Relaxed point defects in YBiO4 (P2/c)

Each is one defect in a periodic cell, named by the atoms that it adds and removes. Nearby atoms may have rearranged, and its site needn't be the most stable one. Unless it was free, the lattice is the bulk crystal's, which may come from another functional.

O in place of one Y atom (Bi12O49Y11, charge +1), loosely relaxed in r2SCAN:
72
Lattice="5.7394 -5.5092 -5.3808 5.7394 5.5092 -5.3808 4.2736 0 10.9626" pbc="T T T"
O 9.793 -0.243 -8.309
Bi 8.532 1.625 -6.808
Y 11.034 -1.368 -6.654
O 9.677 0.285 -5.743
O 7.165 -2.88 -5.516
O 7.205 2.715 -5.47
O 9.729 -2.529 -5.192
O 12.24 -0.314 -5.054
O 6.926 -0.275 -4.952
Bi 8.222 -1.594 -4.066
Y 10.909 1.238 -3.971
Y 5.6 1.323 -4.013
Bi 8.415 3.795 -3.964
O 6.109 -4.983 -3.627
O 4.172 -0.246 -3.064
O 9.474 -0.317 -3.047
O 6.859 3.085 -2.756
O 4.163 -2.884 -2.59
O 9.556 -3.029 -2.529
O 7.026 -2.38 -2.521
O 4.271 2.468 -2.48
O 9.424 2.463 -2.516
O 6.679 -5.219 -2.407
O 12.04 0.298 -2.242
O 6.652 0.388 -2.239
Bi 2.761 1.617 -1.38
Y 5.366 -1.276 -1.333
Y 10.637 -1.257 -1.306
Bi 7.977 1.576 -1.257
Bi 8.124 -3.749 -1.244
O 9.22 0.31 -0.283
O 14.175 0.024 -0.192
O 3.756 0.185 -0.247
O 6.621 -3.063 0.022
O 6.56 2.478 -0.041
O 11.778 2.456 0.064
O 4.083 -2.567 0.173
O 9.194 -2.456 0.188
O 9.132 3.02 0.201
O 6.457 -0.36 0.461
O 11.506 -0.352 0.577
O 1.043 -0.135 0.777
Bi 13.009 -1.457 1.346
Y 5.12 1.267 1.396
Bi 7.73 3.974 1.424
Bi 7.742 -1.597 1.481
Y 10.321 1.321 1.493
O 3.701 -0.307 2.444
O 9.061 5.185 2.389
O 8.933 -0.278 2.491
O 6.356 2.998 2.627
O 6.336 -2.509 2.739
O 11.701 -2.511 2.676
O 11.562 3.015 2.758
O 8.934 -3.047 2.87
O 8.921 2.537 2.979
O 6.189 0.298 3.179
O 11.476 0.352 3.273
Bi 7.514 1.516 4.121
Bi 7.521 -3.911 4.214
Y 4.901 -1.306 4.194
Y 10.161 -1.302 4.198
Y 10.04 4.234 4.193
O 3.488 0.333 5.102
O 8.839 0.37 5.153
O 6.167 2.549 5.339
O 8.575 -2.42 5.439
O 8.781 3.012 5.775
O 6.038 -0.309 5.93
Bi 7.301 -1.64 6.894
Y 4.7 1.302 6.871
O 5.624 0.361 8.795

O in place of one Y atom (Bi12O49Y11, charge -1), loosely relaxed in r2SCAN:
72
Lattice="5.7394 -5.5092 -5.3808 5.7394 5.5092 -5.3808 4.2736 0 10.9626" pbc="T T T"
O 9.518 -0.299 -8.071
Bi 8.507 1.429 -6.852
Y 11.022 -1.336 -6.687
O 9.766 0.35 -5.656
O 7.161 -2.841 -5.552
O 7.257 2.63 -5.531
O 9.727 -2.493 -5.19
O 12.259 -0.284 -5.055
O 6.997 -0.258 -5.001
Bi 8.221 -1.595 -4.034
Y 5.627 1.307 -4.032
Bi 8.392 3.826 -3.979
Y 10.894 1.278 -3.942
O 6.165 -5.147 -3.656
O 4.227 -0.286 -3.1
O 9.471 -0.311 -3.013
O 6.861 3.03 -2.789
O 9.514 -3.019 -2.538
O 4.071 -2.872 -2.506
O 6.982 -2.371 -2.544
O 4.266 2.47 -2.524
O 9.427 2.472 -2.471
O 6.766 -5.311 -2.356
O 12.057 0.282 -2.253
O 6.662 0.356 -2.26
Bi 2.763 1.646 -1.376
Bi 8.068 -3.827 -1.291
Y 5.344 -1.285 -1.319
Y 10.623 -1.261 -1.286
Bi 7.951 1.578 -1.273
O 3.873 0.258 -0.315
O 9.21 0.318 -0.294
O 14.178 -0.014 -0.194
O 6.542 2.498 -0.065
O 6.628 -3.043 0.025
O 11.763 2.441 0.03
O 9.198 -2.478 0.187
O 9.107 3.039 0.217
O 4.142 -2.487 0.266
O 6.49 -0.32 0.444
O 11.513 -0.335 0.583
O 1.34 -0.071 0.68
Bi 7.735 -1.608 1.444
Bi 13.035 -1.429 1.37
Y 5.117 1.277 1.387
Y 10.285 1.34 1.47
Bi 7.725 4.008 1.452
O 3.771 -0.322 2.431
O 9.088 5.192 2.41
O 8.888 -0.281 2.488
O 6.328 3.012 2.615
O 6.355 -2.5 2.746
O 11.676 -2.508 2.656
O 11.496 3.032 2.674
O 8.939 -3.065 2.893
O 8.89 2.565 2.985
O 6.181 0.325 3.181
O 11.194 0.457 3.324
Bi 7.518 1.51 4.136
Bi 7.528 -3.936 4.225
Y 4.891 -1.298 4.187
Y 10.131 -1.315 4.196
Y 10.106 4.216 4.21
O 3.519 0.342 5.11
O 8.798 0.34 5.184
O 6.184 2.563 5.342
O 8.556 -2.426 5.468
O 8.812 3.022 5.783
O 6.045 -0.296 5.909
Bi 7.275 -1.633 6.909
Y 4.703 1.309 6.864
O 5.679 0.35 8.758

O in place of one Y atom (Bi12O49Y11, charge -3), loosely relaxed in r2SCAN:
72
Lattice="5.7394 -5.5092 -5.3808 5.7394 5.5092 -5.3808 4.2736 0 10.9626" pbc="T T T"
O 10.845 0.655 -9.277
O 10.163 -0.007 -8.378
Bi 8.444 1.635 -6.65
Y 11.164 -1.336 -6.614
O 9.803 0.34 -5.792
O 7.218 -2.92 -5.49
O 6.928 2.432 -5.538
O 9.814 -2.416 -5.073
O 6.984 -0.336 -4.936
O 12.209 -0.308 -4.869
Bi 8.232 -1.665 -3.975
Y 5.575 1.288 -4.022
Y 10.806 1.306 -3.931
Bi 8.21 4.116 -3.834
O 4.189 -0.266 -3.057
O 9.392 -0.259 -2.968
O 6.761 2.97 -2.843
O 9.452 -3.07 -2.499
O 4.03 -2.806 -2.451
O 6.932 -2.434 -2.519
O 4.15 2.559 -2.433
O 9.369 2.569 -2.434
O 6.638 0.333 -2.243
O 11.934 0.364 -2.195
Bi 7.975 -3.932 -1.276
Y 5.34 -1.298 -1.251
Y 10.588 -1.274 -1.262
Bi 2.729 1.472 -1.323
Bi 7.973 1.533 -1.304
O 4.193 0.429 -0.354
O 14.215 0.007 -0.27
O 9.202 0.329 -0.253
O 6.524 -3.088 0.017
O 6.633 2.515 -0.045
O 1.613 -0.332 0.059
O 11.763 2.467 0.075
O 9.105 -2.493 0.183
O 3.811 -2.51 0.271
O 9.184 3.044 0.259
O 6.536 -0.336 0.469
O 11.492 -0.311 0.499
Y 5.206 1.344 1.449
Bi 7.746 -1.609 1.507
Bi 12.898 -1.464 1.523
Y 10.331 1.293 1.509
Bi 7.774 3.951 1.483
O 4.024 -0.351 2.336
O 9.058 -0.378 2.468
O 9.061 5.189 2.452
O 11.506 -2.576 2.747
O 6.304 -2.482 2.741
O 11.486 3.004 2.721
O 6.333 3.066 2.693
O 8.866 -3.084 2.895
O 8.875 2.483 2.942
O 1.402 -0.073 3.177
O 6.331 0.333 3.204
O 11.61 0.265 3.221
Bi 7.482 -3.934 4.246
Y 4.907 -1.264 4.203
Y 10.184 -1.344 4.228
Bi 7.539 1.585 4.277
Y 10.12 4.193 4.256
O 3.548 0.346 5.119
O 8.859 0.295 5.149
O 6.042 2.53 5.385
O 8.545 -2.425 5.469
O 8.645 2.912 5.681
O 6.082 -0.291 5.909
Bi 7.265 -1.642 6.939
Y 4.653 1.309 6.859
O 5.705 0.298 8.591

O in place of one Y atom (Bi12O49Y11, charge -5), loosely relaxed in r2SCAN:
72
Lattice="5.7394 -5.5092 -5.3808 5.7394 5.5092 -5.3808 4.2736 0 10.9626" pbc="T T T"
O 12.408 0 -8.171
O 9.504 -0.355 -8.023
Y 10.962 -1.389 -6.679
Bi 8.465 1.474 -6.72
O 9.853 0.408 -5.671
O 7.205 -2.881 -5.606
O 7.08 2.452 -5.447
O 9.736 -2.439 -5.132
O 12.266 -0.237 -5.106
O 7.046 -0.302 -5.014
Bi 8.218 -1.634 -3.951
Y 5.608 1.261 -3.974
Bi 8.222 3.992 -3.959
Y 10.844 1.378 -3.908
O 6.034 -4.712 -3.671
O 4.204 -0.328 -3.022
O 9.475 -0.264 -3.015
O 6.78 2.946 -2.683
O 6.862 -2.375 -2.6
O 9.464 -2.961 -2.538
O 4.03 -2.906 -2.478
O 4.117 2.4 -2.501
O 9.389 2.535 -2.442
O 6.735 0.259 -2.28
O 11.995 0.31 -2.267
Bi 7.983 -4.024 -1.291
Y 10.588 -1.28 -1.3
Bi 2.731 1.39 -1.284
Bi 7.939 1.559 -1.254
Y 5.382 -1.329 -1.242
O 4.284 0.442 -0.36
O 9.253 0.322 -0.282
O 1.767 -0.366 -0.167
O 14.209 0.002 -0.101
O 6.58 2.549 0.005
O 6.576 -2.945 0.142
O 11.8 2.437 0.1
O 9.176 -2.497 0.155
O 3.947 -2.453 0.259
O 9.147 3.01 0.263
O 11.532 -0.32 0.542
O 6.57 -0.238 0.474
Bi 7.744 -1.624 1.446
Bi 12.995 -1.455 1.417
Bi 7.743 4.056 1.431
Y 10.299 1.335 1.491
Y 5.159 1.37 1.466
O 3.806 -0.26 2.434
O 8.897 -0.271 2.511
O 9.001 5.261 2.521
O 11.538 -2.418 2.585
O 6.373 3.058 2.667
O 11.475 3.071 2.709
O 6.361 -2.462 2.818
O 8.933 -3.038 2.864
O 8.925 2.541 3.004
O 6.19 0.35 3.215
O 11.246 0.453 3.308
Bi 7.545 -3.967 4.228
Y 4.887 -1.291 4.209
Y 10.182 -1.343 4.174
Bi 7.565 1.499 4.175
Y 10.136 4.229 4.233
O 3.609 0.231 5.214
O 8.847 0.306 5.217
O 6.178 2.55 5.332
O 8.598 -2.428 5.474
O 8.785 2.996 5.822
O 6.133 -0.304 5.874
Y 4.683 1.35 6.79
Bi 7.285 -1.668 6.918
O 5.659 0.395 8.511

O in place of one Y atom (Bi12O49Y11, charge -2, atomic moments summing to 0.9 μB), loosely relaxed in r2SCAN:
72
Lattice="5.7394 -5.5092 -5.3808 5.7394 5.5092 -5.3808 4.2736 0 10.9626" pbc="T T T"
O 10.899 0.723 -9.168
O 10.3 -0.176 -8.507
Y 11.199 -1.331 -6.572
Bi 8.43 1.648 -6.619
O 9.838 0.361 -5.826
O 7.172 -2.902 -5.511
O 6.888 2.439 -5.548
O 9.761 -2.451 -5.125
O 7.012 -0.305 -4.962
O 12.213 -0.309 -4.837
Bi 8.204 -1.673 -3.98
Y 5.592 1.281 -4.009
Y 10.802 1.31 -3.933
Bi 8.199 4.121 -3.81
O 4.203 -0.286 -3.069
O 9.381 -0.272 -2.992
O 6.794 2.932 -2.801
O 9.442 -3.061 -2.52
O 4.039 -2.884 -2.492
O 6.909 -2.459 -2.529
O 4.157 2.652 -2.49
O 9.393 2.56 -2.422
O 6.629 0.318 -2.223
O 11.893 0.378 -2.185
Bi 7.981 -3.927 -1.27
Y 5.319 -1.31 -1.264
Y 10.574 -1.276 -1.295
Bi 7.975 1.533 -1.304
Bi 2.758 1.582 -1.342
O 4.097 0.396 -0.357
O 14.051 -0.106 -0.299
O 9.208 0.326 -0.246
O 6.532 -3.077 0.027
O 6.634 2.505 -0.032
O 11.786 2.45 0.094
O 9.118 -2.491 0.173
O 1.406 -0.315 0.245
O 3.772 -2.499 0.251
O 9.187 3.042 0.282
O 11.435 -0.357 0.547
O 6.512 -0.343 0.463
Bi 12.918 -1.475 1.404
Y 5.19 1.328 1.431
Bi 7.753 -1.6 1.49
Y 10.335 1.316 1.529
Bi 7.783 3.956 1.507
O 4.03 -0.366 2.335
O 9.024 -0.337 2.479
O 9.068 5.219 2.451
O 11.563 -2.512 2.688
O 6.336 3.043 2.686
O 11.489 3.043 2.746
O 6.342 -2.488 2.759
O 8.912 -3.066 2.896
O 8.889 2.508 2.982
O 1.416 -0.087 3.217
O 6.306 0.322 3.193
O 11.695 0.268 3.178
Bi 7.496 -3.936 4.217
Y 4.907 -1.276 4.212
Y 10.186 -1.317 4.204
Bi 7.534 1.551 4.247
Y 10.119 4.229 4.27
O 8.876 0.308 5.141
O 3.573 0.357 5.113
O 6.078 2.545 5.368
O 8.577 -2.459 5.472
O 8.657 2.911 5.74
O 6.103 -0.291 5.913
Bi 7.278 -1.667 6.931
Y 4.667 1.304 6.854
O 5.706 0.367 8.651

O in place of one Y atom (Bi12O49Y11, charge -6, atomic moments summing to 2.6 μB), loosely relaxed in r2SCAN:
72
Lattice="5.7394 -5.5092 -5.3808 5.7394 5.5092 -5.3808 4.2736 0 10.9626" pbc="T T T"
O 9.494 -0.423 -8.029
Bi 8.496 1.36 -6.775
Y 10.977 -1.405 -6.633
O 7.233 -2.894 -5.625
O 9.95 0.328 -5.633
O 7.131 2.476 -5.328
O 12.402 -0.284 -5.2
O 9.75 -2.479 -5.143
O 7.053 -0.314 -5.039
Bi 8.237 -1.642 -3.993
Y 5.628 1.244 -4.004
Bi 8.302 3.888 -4.047
Y 10.894 1.321 -3.921
O 5.783 -4.426 -3.671
O 4.144 -0.251 -3
O 9.411 -0.253 -3.013
O 6.238 -5.122 -2.757
O 6.858 3.181 -2.679
O 9.493 -2.97 -2.589
O 6.916 -2.291 -2.586
O 4.079 -2.866 -2.523
O 12.084 0.071 -2.473
O 9.415 2.501 -2.451
O 4.313 2.381 -2.429
O 6.698 0.386 -2.249
Y 10.581 -1.286 -1.359
Bi 2.792 1.456 -1.378
Bi 8.072 -4.011 -1.268
Y 5.394 -1.308 -1.275
Bi 7.942 1.634 -1.229
O 4.119 0.323 -0.302
O 9.294 0.405 -0.331
O 6.479 2.47 -0.057
O 14.244 -0.219 -0.002
O 6.611 -2.997 0.129
O 9.167 -2.449 0.085
O 1.555 -0.331 0.147
O 11.77 2.544 0.161
O 4.081 -2.455 0.267
O 9.035 3.074 0.294
O 6.551 -0.285 0.464
O 11.54 -0.277 0.481
Bi 13.031 -1.426 1.317
Y 5.14 1.298 1.438
Bi 7.729 -1.666 1.455
Y 10.28 1.385 1.5
Bi 7.691 4.128 1.581
O 3.619 -0.281 2.502
O 8.805 -0.213 2.467
O 9.096 5.254 2.546
O 11.736 -2.521 2.59
O 6.351 2.934 2.591
O 9.001 -2.92 2.75
O 6.297 -2.467 2.774
O 11.486 3.09 2.753
O 8.891 2.555 3.061
O 6.135 0.319 3.231
O 11.186 0.364 3.212
Y 10.152 -1.363 4.126
Bi 7.548 1.434 4.211
Bi 7.578 -4.034 4.254
Y 4.911 -1.302 4.262
Y 10.169 4.156 4.311
O 8.903 0.245 5.164
O 3.737 0.313 5.215
O 6.123 2.586 5.251
O 8.664 -2.404 5.534
O 8.678 2.771 5.812
O 6.226 -0.218 5.9
Y 4.728 1.374 6.819
Bi 7.304 -1.681 6.923
O 5.601 0.392 8.651

O in place of one Bi atom (Bi11O49Y12, charge +1, atomic moments summing to 3.3 μB), loosely relaxed in r2SCAN:
72
Lattice="5.7394 -5.5092 -5.3808 5.7394 5.5092 -5.3808 4.2736 0 10.9626" pbc="T T T"
O 10.069 -0.339 -8.472
Y 11.108 -1.295 -6.703
Bi 8.48 1.491 -6.596
O 9.915 0.335 -5.7
O 6.946 -3.052 -5.582
O 7.041 2.558 -5.508
O 9.727 -2.591 -5.284
O 7.14 -0.027 -5.16
O 12.462 -0.186 -5.018
Y 5.596 -4.212 -4.099
Y 5.615 1.323 -3.977
Bi 8.231 4 -3.977
Y 10.825 1.333 -3.888
O 8.134 -2.201 -3.215
O 4.317 -0.352 -3.088
O 6.905 -2.454 -2.776
O 9.421 -0.133 -2.801
O 6.838 3.036 -2.753
O 4.137 -3.02 -2.516
O 9.061 -3.009 -2.512
O 4.117 2.502 -2.537
O 9.411 2.547 -2.466
O 6.766 -5.167 -2.33
O 12.028 0.281 -2.232
O 6.613 0.381 -2.184
Y 5.305 -1.238 -1.252
Bi 2.691 1.584 -1.286
Bi 7.992 1.574 -1.278
Y 10.628 -1.294 -1.203
Bi 7.828 -4.205 -0.896
O 3.978 0.313 -0.301
O 9.286 0.315 -0.297
O 14.493 0.273 -0.211
O 6.455 -2.959 -0.027
O 6.571 2.532 -0.024
O 11.809 2.474 0.021
O 9.067 -2.58 0.211
O 3.881 -2.498 0.204
O 9.148 3 0.238
O 1.241 -0.28 0.358
O 6.52 -0.295 0.47
O 11.749 -0.312 0.494
Y 5.152 1.261 1.427
Bi 7.761 -1.553 1.511
Y 10.387 1.298 1.498
Bi 7.728 3.861 1.521
Bi 12.989 -1.544 1.559
O 9.107 -0.352 2.446
O 3.799 -0.299 2.411
O 9.038 5.161 2.412
O 6.153 3.05 2.616
O 6.338 -2.507 2.694
O 11.562 -2.514 2.718
O 11.519 2.987 2.731
O 8.914 -3.022 2.944
O 8.784 2.48 2.96
O 6.324 0.286 3.14
O 11.613 0.264 3.178
Bi 7.508 -3.945 4.189
Y 4.929 -1.332 4.154
Y 10.196 -1.331 4.248
Y 10.124 4.197 4.202
Bi 7.492 1.487 4.312
O 3.744 0.345 5.07
O 8.924 0.331 5.161
O 6.031 2.498 5.381
O 8.642 -2.517 5.682
O 8.625 2.976 5.699
O 6.161 -0.273 5.847
Y 4.694 1.271 6.911
Bi 7.253 -1.609 6.976
O 5.838 0.243 8.594

O in place of one Bi atom (Bi11O49Y12, charge -1), loosely relaxed in r2SCAN:
72
Lattice="5.7394 -5.5092 -5.3808 5.7394 5.5092 -5.3808 4.2736 0 10.9626" pbc="T T T"
O 9.959 -0.288 -8.435
Y 11.046 -1.303 -6.672
Bi 8.505 1.615 -6.722
O 9.839 0.41 -5.752
O 6.827 -3.112 -5.642
O 9.632 -2.587 -5.39
O 7.081 2.46 -5.44
O 12.093 -0.363 -4.852
O 7.421 -0.385 -4.733
Y 5.683 -4.165 -3.994
O 8.247 -1.142 -3.992
Y 5.582 1.358 -3.976
Y 10.898 1.363 -3.988
Bi 8.237 3.949 -3.974
O 9.075 -0.385 -3.253
O 4.39 -0.369 -3.118
O 4.094 2.476 -2.683
O 6.816 3.024 -2.734
O 4.146 -2.976 -2.592
O 6.841 -2.601 -2.571
O 9.388 2.464 -2.526
O 6.787 -5.272 -2.259
O 9.651 -3.108 -2.331
O 11.882 0.319 -2.204
O 6.65 0.401 -2.222
Bi 8.015 -3.879 -1.344
Y 5.436 -1.305 -1.295
Y 10.631 -1.389 -1.224
Bi 2.727 1.63 -1.245
Bi 7.971 1.607 -1.236
O 9.3 0.305 -0.389
O 3.985 0.263 -0.339
O 14.471 0.305 -0.184
O 6.588 2.536 0.001
O 6.647 -3.033 0.099
O 3.916 -2.476 0.148
O 11.772 2.48 0.059
O 9.168 2.99 0.228
O 9.213 -2.467 0.272
O 1.236 -0.32 0.388
O 6.539 -0.283 0.462
O 11.733 -0.332 0.53
Y 5.066 1.347 1.412
Bi 7.758 3.974 1.432
Bi 7.742 -1.598 1.479
Bi 13.015 -1.597 1.518
Y 10.378 1.247 1.5
O 3.793 -0.33 2.393
O 9.025 -0.332 2.464
O 9.014 5.201 2.483
O 6.311 -2.479 2.75
O 11.547 -2.468 2.726
O 6.411 3.026 2.715
O 11.582 2.991 2.772
O 8.868 -3.038 2.949
O 8.979 2.482 2.938
O 6.29 0.305 3.18
O 11.466 0.301 3.382
Bi 7.447 -3.953 4.216
Y 10.122 -1.389 4.215
Y 4.873 -1.269 4.165
Bi 7.571 1.555 4.165
Y 10.144 4.24 4.214
O 3.406 0.287 5.173
O 8.88 0.318 5.198
O 6.145 2.471 5.421
O 8.706 3.029 5.632
O 8.607 -2.485 5.66
O 6.011 -0.307 5.89
Bi 7.258 -1.541 6.946
Y 4.64 1.304 6.878
O 5.876 0.285 8.581

O in place of one Bi atom (Bi11O49Y12, charge -3), loosely relaxed in r2SCAN:
72
Lattice="5.7394 -5.5092 -5.3808 5.7394 5.5092 -5.3808 4.2736 0 10.9626" pbc="T T T"
O 10.042 -0.37 -8.445
Bi 8.46 1.459 -6.542
O 10.08 0.424 -5.86
O 6.876 -3.076 -5.596
O 6.991 2.565 -5.576
O 12.142 -0.408 -4.864
O 7.433 0.043 -4.845
Y 5.645 -4.16 -3.958
O 8.239 -0.78 -3.985
Y 5.584 1.332 -4.018
Y 10.898 1.334 -3.952
Bi 8.242 4.118 -3.974
O 4.341 -0.409 -3.103
O 9.041 0.053 -3.13
O 6.882 2.934 -2.855
O 4.058 2.436 -2.727
O 3.966 -3.035 -2.542
O 6.68 -2.733 -2.502
O 6.984 -5.425 -2.359
O 9.605 -3.07 -2.376
O 9.48 2.576 -2.396
O 11.866 0.331 -2.167
O 6.398 0.421 -2.109
Bi 8.008 -3.896 -1.363
Bi 8.019 1.453 -1.431
Y 5.348 -1.401 -1.276
Y 5.394 4.109 -1.309
Y 10.613 -1.37 -1.249
Bi 2.74 1.612 -1.224
O 9.249 0.265 -0.289
O 3.774 0.092 -0.228
O 14.457 0.307 -0.164
O 4.062 2.782 -0.082
O 6.781 2.476 -0.049
O 6.684 -3.072 0.139
O 11.824 2.464 0.054
O 3.854 -2.569 0.266
O 9.229 -2.474 0.27
O 9.329 3.045 0.321
O 1.104 -0.313 0.389
O 6.451 -0.367 0.472
O 11.732 -0.346 0.511
Y 5.103 1.353 1.371
Bi 7.808 3.915 1.402
Bi 7.759 -1.591 1.461
Bi 12.997 -1.589 1.537
Y 10.38 1.271 1.497
O 3.914 -0.312 2.402
O 9.031 -0.347 2.48
O 8.949 5.243 2.496
O 11.528 -2.475 2.726
O 6.387 3.032 2.677
O 11.436 3.04 2.681
O 6.37 -2.484 2.771
O 8.933 2.464 2.938
O 8.925 -3.025 2.974
O 6.305 0.308 3.16
O 11.517 0.26 3.277
Bi 7.482 -3.954 4.19
Y 10.148 -1.369 4.244
Y 4.897 -1.277 4.192
Bi 7.536 1.559 4.186
Y 10.123 4.231 4.184
O 3.435 0.305 5.159
O 8.887 0.328 5.161
O 6.089 2.483 5.399
O 8.646 3.025 5.607
O 8.634 -2.48 5.7
O 6.069 -0.267 5.882
Y 4.64 1.294 6.88
Bi 7.212 -1.595 6.974
O 5.845 0.303 8.599

O in place of one Bi atom (Bi11O49Y12, charge -5), loosely relaxed in r2SCAN:
72
Lattice="5.7394 -5.5092 -5.3808 5.7394 5.5092 -5.3808 4.2736 0 10.9626" pbc="T T T"
O 10.024 -0.429 -8.477
O 12.542 -0.025 -7.878
Bi 8.384 1.314 -6.41
O 10.12 0.413 -5.784
O 6.858 -3.157 -5.641
O 6.969 2.602 -5.617
O 9.741 -2.662 -5.498
O 7.217 -0.03 -5.206
O 12.369 -0.26 -5.012
Y 5.698 1.215 -4.057
Y 5.627 -4.256 -4.041
Y 10.88 1.406 -3.861
Bi 8.201 4.137 -3.873
O 8.014 -1.951 -3.057
O 4.394 -0.462 -3.096
O 6.877 2.832 -2.87
O 4.08 2.377 -2.774
O 6.755 -2.625 -2.732
O 9.423 0.212 -2.67
O 9.179 -2.772 -2.626
O 3.963 -3.08 -2.455
O 9.444 2.804 -2.387
O 12.029 0.373 -2.202
O 6.519 0.33 -2.107
Bi 8.129 1.422 -1.447
Y 5.387 4.075 -1.36
Y 10.517 -1.211 -1.319
Bi 2.747 1.613 -1.282
Y 5.313 -1.353 -1.191
Bi 7.935 -4.23 -1.11
O 3.873 0.168 -0.288
O 14.449 0.28 -0.153
O 6.763 2.511 -0.099
O 9.035 0.176 -0.033
O 6.556 -2.867 0.143
O 11.852 2.433 0.054
O 3.789 -2.544 0.331
O 9.271 -2.502 0.288
O 1.213 -0.29 0.294
O 9.319 2.945 0.291
O 11.67 -0.355 0.459
O 6.336 -0.289 0.582
Y 5.078 1.424 1.313
Bi 7.797 -1.507 1.377
Bi 7.824 3.884 1.391
Bi 12.964 -1.591 1.475
Y 10.373 1.26 1.518
O 3.777 -0.1 2.475
O 8.967 5.186 2.519
O 8.974 -0.34 2.596
O 6.23 3.136 2.574
O 11.354 3.079 2.612
O 11.57 -2.46 2.748
O 6.476 -2.394 2.811
O 8.816 2.451 2.911
O 9.019 -3.067 2.96
O 11.61 0.285 3.103
O 6.132 0.474 3.192
Bi 7.569 -3.886 4.175
Y 4.965 -1.255 4.225
Bi 7.511 1.515 4.248
Y 10.134 4.214 4.184
Y 10.256 -1.297 4.306
O 8.882 0.331 5.159
O 3.687 0.127 5.312
O 6.065 2.492 5.392
O 8.637 3.018 5.579
O 8.667 -2.502 5.714
O 6.262 -0.265 5.857
Y 4.68 1.261 6.901
Bi 7.244 -1.652 7.026
O 5.892 0.262 8.561

O in place of one Bi atom (Bi11O49Y12, charge -7), loosely relaxed in r2SCAN:
72
Lattice="5.7394 -5.5092 -5.3808 5.7394 5.5092 -5.3808 4.2736 0 10.9626" pbc="T T T"
O 10.02 -0.431 -8.445
O 12.521 0.007 -7.887
Bi 8.347 1.352 -6.45
O 10.016 0.424 -5.784
O 6.819 -3.157 -5.653
O 6.972 2.632 -5.591
O 9.717 -2.609 -5.448
O 7.146 0.006 -5.232
O 12.258 -0.123 -5.113
Y 5.672 1.234 -4.06
Y 5.616 -4.236 -4.016
Y 10.876 1.403 -3.922
Bi 8.213 4.14 -3.872
O 8.009 -1.977 -3.162
O 4.413 -0.461 -3.107
O 6.844 2.876 -2.875
O 6.763 -2.612 -2.729
O 4.088 2.381 -2.749
O 9.184 -2.72 -2.639
O 9.475 0.253 -2.599
O 3.983 -3.09 -2.486
O 9.402 2.821 -2.517
O 12.074 0.271 -2.285
O 6.572 0.336 -2.137
Bi 8.142 1.46 -1.385
Y 10.5 -1.254 -1.312
Y 5.395 4.093 -1.328
Y 5.331 -1.311 -1.205
Bi 2.756 1.655 -1.244
Bi 7.922 -4.262 -1.099
O 3.909 0.216 -0.281
O 6.672 2.474 -0.149
O 8.943 0.03 -0.024
O 14.399 0.275 -0.044
O 11.957 2.37 0.011
O 6.568 -2.844 0.076
O 9.325 2.717 0.071
O 9.299 -2.593 0.318
O 3.791 -2.493 0.251
O 1.242 -0.254 0.293
O 11.621 -0.407 0.457
O 6.296 -0.301 0.614
Bi 7.822 -1.495 1.354
Y 5.114 1.44 1.351
Bi 7.876 4.048 1.383
Bi 12.973 -1.594 1.486
Y 10.355 1.247 1.469
O 3.771 -0.077 2.501
O 8.975 -0.29 2.589
O 11.382 3.071 2.595
O 6.459 -2.488 2.737
O 11.584 -2.433 2.803
O 6.216 2.955 2.8
O 9.025 -2.932 2.967
O 8.978 2.455 2.975
O 11.606 0.292 3.07
O 6.188 0.337 3.225
Bi 7.635 -3.987 4.073
Bi 7.492 1.602 4.144
Y 4.969 -1.335 4.2
Y 10.151 4.25 4.186
Y 10.211 -1.248 4.319
O 8.748 0.352 5.19
O 3.61 -0.023 5.404
O 6.133 2.418 5.516
O 8.665 3.072 5.584
O 8.734 -2.475 5.722
O 6.128 -0.371 5.91
Y 4.706 1.239 6.945
Bi 7.283 -1.665 6.989
O 3.295 -0.064 8.093
O 5.982 0.268 8.58

O in place of one Bi atom (Bi11O49Y12, charge +2, atomic moments summing to 2.5 μB), loosely relaxed in r2SCAN:
72
Lattice="5.7394 -5.5092 -5.3808 5.7394 5.5092 -5.3808 4.2736 0 10.9626" pbc="T T T"
O 9.97 -0.3 -8.446
Y 11.068 -1.268 -6.702
Bi 8.561 1.654 -6.655
O 9.783 0.331 -5.672
O 6.908 -3.128 -5.625
O 7.095 2.548 -5.449
O 9.704 -2.612 -5.308
O 6.994 -0.132 -5.316
O 12.447 -0.172 -5.016
Y 5.583 -4.244 -4.124
Y 5.622 1.373 -3.961
Bi 8.227 3.987 -3.973
Y 10.835 1.332 -3.92
O 8.275 -2.096 -3.305
O 7.026 -2.202 -3.082
O 4.336 -0.322 -3.094
O 9.48 -0.125 -2.776
O 6.839 3.073 -2.707
O 4.25 -2.963 -2.553
O 4.135 2.503 -2.562
O 9.418 2.532 -2.483
O 9.084 -2.994 -2.446
O 6.707 -5.098 -2.324
O 11.948 0.281 -2.19
O 6.664 0.398 -2.216
Y 5.339 -1.193 -1.257
Bi 2.694 1.57 -1.319
Y 10.602 -1.295 -1.153
Bi 8.013 1.587 -1.25
Bi 7.862 -4.211 -0.918
O 3.982 0.324 -0.309
O 14.437 0.223 -0.203
O 9.204 0.282 -0.183
O 6.485 -2.927 -0.125
O 6.572 2.548 0.002
O 11.8 2.469 0.035
O 3.919 -2.455 0.183
O 9.159 2.992 0.237
O 9.096 -2.599 0.26
O 1.226 -0.308 0.365
O 6.48 -0.275 0.486
O 11.688 -0.325 0.618
Bi 13.01 -1.598 1.526
Bi 7.752 -1.534 1.467
Y 5.113 1.277 1.452
Y 10.352 1.284 1.527
Bi 7.714 3.853 1.509
O 3.758 -0.292 2.435
O 9.018 5.141 2.42
O 9.056 -0.36 2.49
O 6.347 -2.518 2.655
O 11.586 -2.545 2.726
O 6.193 3.03 2.672
O 11.63 2.92 2.778
O 8.896 -3.086 2.943
O 8.834 2.466 2.959
O 6.314 0.282 3.149
O 11.554 0.262 3.428
Y 4.937 -1.349 4.136
Bi 7.48 -3.967 4.19
Y 10.105 -1.461 4.19
Y 10.126 4.193 4.21
Bi 7.523 1.479 4.279
O 3.763 0.336 5.072
O 8.902 0.271 5.22
O 6.097 2.5 5.412
O 8.635 -2.546 5.67
O 8.676 2.959 5.683
O 6.155 -0.282 5.838
Bi 7.288 -1.577 6.946
Y 4.687 1.257 6.921
O 5.859 0.19 8.575
